Relaxed structures: Fm-3m Cu(100) on P4mm PbTiO3(100)

5 cells of Cu(100) on 2 of PbTiO3(100), with [031] along [011]; the film is strained by +3.6% and −2.4% in the plane and −0.6% along its normal. The learned potential PET-MAD placed the film on the substrate, for up to three pairs of terminations. DFT then relaxed up to 6 Å on each side of the interface, with the rest of the substrate held and the rest of the film rigid, and the same atoms of each slab alone.

The strained slab of Fm-3m Cu(100) alone (Cu35), relaxed in r2SCAN+rVV10:
35
Lattice="3.8953 4.1329 0 -3.8953 4.1329 0 0 0 24" pbc="T T F"
Cu 0.376 1.623 6.767
Cu -1.961 2.449 6.766
Cu 1.155 4.101 6.766
Cu -1.182 4.929 6.766
Cu -0.403 7.408 6.767
Cu 1.934 2.449 8.477
Cu -0.403 3.276 8.476
Cu -2.74 4.102 8.476
Cu 2.713 4.929 8.476
Cu 0.376 5.755 8.476
Cu 0.376 1.623 10.242
Cu -1.961 2.449 10.242
Cu 1.155 4.103 10.242
Cu -1.183 4.929 10.242
Cu -0.403 7.409 10.241
Cu 1.934 2.45 12.001
Cu -0.403 3.276 12.001
Cu -2.74 4.103 12.001
Cu 2.713 4.929 12.001
Cu 0.376 5.756 12.001
Cu 0.375 1.623 13.743
Cu -1.962 2.449 13.743
Cu 1.154 4.102 13.743
Cu -1.183 4.929 13.743
Cu -0.404 7.409 13.743
Cu 1.933 2.447 15.51
Cu -0.404 3.273 15.51
Cu -2.741 4.1 15.51
Cu 2.712 4.926 15.51
Cu 0.375 5.753 15.51
Cu 0.376 1.619 17.216
Cu -1.961 2.446 17.216
Cu 1.155 4.099 17.216
Cu -1.182 4.926 17.216
Cu -0.403 7.405 17.216

The interface (Cu35O30Pb10Ti10), relaxed in r2SCAN+rVV10:
85
Lattice="3.8953 4.1329 0 -3.8953 4.1329 0 0 0 44.8" pbc="T T F"
O 0.003 2.51 7.287
O 0.003 6.643 7.287
O -1.947 4.601 7.397
O 1.948 4.601 7.397
Ti -1.95 2.236 7.476
Ti 1.945 2.236 7.476
Pb 0 0.076 9.14
Pb 0 4.209 9.14
O -1.948 2.512 9.285
O 1.948 2.512 9.285
O 0.001 2.549 11.248
O 0.001 6.682 11.248
Ti -1.954 2.227 11.271
Ti 1.941 2.227 11.271
O -1.949 4.594 11.251
O 1.946 4.594 11.251
Pb 0 0.016 13.184
O -1.948 2.542 13.184
O 1.948 2.542 13.184
Pb 0 4.149 13.184
Ti -1.948 2.231 15.132
Ti 1.948 2.231 15.132
O 0 2.542 15.132
O -1.948 4.576 15.132
O 1.948 4.576 15.132
O 0 6.676 15.132
Pb 0 0.016 17.08
O -1.948 2.542 17.08
O 1.948 2.542 17.08
Pb 0 4.149 17.08
Ti -1.948 2.231 19.027
Ti 1.948 2.231 19.027
O 0 2.542 19.027
O -1.948 4.576 19.027
O 1.948 4.576 19.027
O 0 6.676 19.027
Pb -3.881 4.13 20.936
Pb 0.021 4.149 20.925
O -1.992 2.53 20.964
O 1.979 2.562 20.962
O 0.003 2.584 22.768
Ti -1.883 2.247 22.947
O -2.017 4.562 22.878
Ti 1.963 2.227 22.951
O 2.027 4.568 23.009
O -0.001 6.603 23.009
Pb -3.738 4.228 24.703
O 1.632 2.372 24.845
O -1.757 2.656 24.829
Pb 0.111 4.18 24.75
Cu 1.206 2.03 26.922
Cu -1.345 2.73 26.924
Cu 1.899 4.459 27.224
Cu -0.394 5.314 27.206
Cu 0.288 7.768 27.286
Cu -0.404 1.238 28.82
Cu 0.287 3.579 28.802
Cu -1.991 4.476 28.83
Cu 1.145 6.132 28.896
Cu -1.27 6.911 28.894
Cu 1.107 1.98 30.64
Cu -1.222 2.825 30.636
Cu 1.892 4.463 30.602
Cu -0.441 5.279 30.622
Cu 0.33 7.786 30.611
Cu -0.446 1.161 32.391
Cu 0.333 3.64 32.391
Cu -2.004 4.467 32.391
Cu 1.112 6.12 32.391
Cu -1.225 6.947 32.391
Cu 1.112 1.987 34.132
Cu -1.226 2.813 34.132
Cu 1.891 4.466 34.132
Cu -0.446 5.293 34.132
Cu 0.333 7.773 34.132
Cu -0.447 1.158 35.899
Cu 0.332 3.637 35.899
Cu -2.005 4.464 35.899
Cu 1.111 6.117 35.899
Cu -1.226 6.944 35.899
Cu 1.113 1.983 37.605
Cu -1.225 2.81 37.605
Cu 1.892 4.463 37.605
Cu -0.446 5.29 37.605
Cu 0.333 7.769 37.605
